Relaxed structures from a DFT study of the gas-phase ligand exchange WH2Cp2 + AlH3 → WH3Cp + AlH2Cp

They can include metastable forms and fragments. Learned potentials proposed many of the starting structures.

A free molecule (5 C, 8 H and 1 W atoms, triplet), relaxed in ωB97X-D3(BJ):
14
pbc="F F F"
W 1.137 -0.027 -0.381
C -0.779 -1.153 0.295
H -0.807 -2.242 0.335
C -0.4 -0.289 1.364
H -0.084 -0.6 2.358
C -0.474 1.047 0.884
H -0.231 1.945 1.451
C -0.929 1.008 -0.472
H -1.094 1.872 -1.116
C -1.136 -0.352 -0.829
H -1.477 -0.719 -1.796
H 2.777 -0.025 -0.931
H 2.258 -0.19 0.935
H 1.241 -0.275 -2.096

A free molecule (5 C, 8 H and 1 W atoms, singlet), relaxed in ωB97X-D3(BJ):
14
pbc="F F F"
W -0.672 1.024 -0.127
C 1.345 -0.24 -0.221
H 2.329 0.18 -0.422
C 0.787 -0.45 1.046
H 1.261 -0.221 1.998
C -0.549 -0.939 0.878
H -1.227 -1.206 1.689
C -0.812 -1.09 -0.538
H -1.664 -1.592 -0.997
C 0.371 -0.593 -1.21
H 0.525 -0.546 -2.287
H -0.36 1.549 1.452
H 0.616 1.915 -0.769
H -1.949 2.209 -0.493

The reactants' complex (1 Al, 10 C, 15 H and 1 W atoms, singlet), relaxed in ωB97X-D3(BJ):
27
pbc="F F F"
W 0.129 0.338 0.113
C 1.055 1.715 -1.557
H 1.165 2.792 -1.447
C -0.08 1.046 -2.078
H -0.998 1.51 -2.432
C 0.159 -0.369 -2.047
H -0.473 -1.14 -2.484
C 1.456 -0.552 -1.471
H 1.958 -1.508 -1.335
C 2.003 0.737 -1.155
H 2.978 0.938 -0.716
C -0.517 -1.311 1.539
H -1.188 -2.136 1.312
C 0.91 -1.314 1.426
H 1.51 -2.131 1.031
C 1.415 -0.086 1.97
H 2.461 0.21 2.041
C 0.306 0.665 2.439
H 0.351 1.65 2.898
C -0.876 -0.065 2.156
H -1.897 0.256 2.351
H 0.056 1.973 0.528
H -1.492 0.866 -0.054
Al -2.345 -0.857 -0.666
H -3.323 -0.767 0.611
H -2.834 -0.084 -1.992
H -1.888 -2.379 -0.98

An intermediate (1 Al, 10 C, 15 H and 1 W atoms, singlet), relaxed in ωB97X-D3(BJ):
27
pbc="F F F"
W -0.274 0.399 -0.046
C 0.194 2.402 -1.125
H -0.082 3.373 -0.72
C -0.602 1.607 -2.008
H -1.597 1.854 -2.373
C 0.148 0.446 -2.345
H -0.182 -0.366 -2.991
C 1.388 0.504 -1.656
H 2.171 -0.25 -1.701
C 1.424 1.722 -0.906
H 2.258 2.084 -0.308
C 1.152 0.098 1.671
H 2.038 0.725 1.776
C -0.111 0.36 2.261
H -0.362 1.228 2.871
C -0.978 -0.7 1.848
H -2.027 -0.725 2.15
C -0.152 -1.953 1.526
H 0.101 -2.559 2.418
C 1.016 -1.148 0.944
H 1.878 -1.619 0.465
H -0.973 1.7 0.783
H -1.965 0.59 -0.13
Al -0.936 -2.591 -0.154
H -1.113 -0.939 -0.788
H -2.48 -3.004 -0.231
H 0.066 -3.237 -1.232
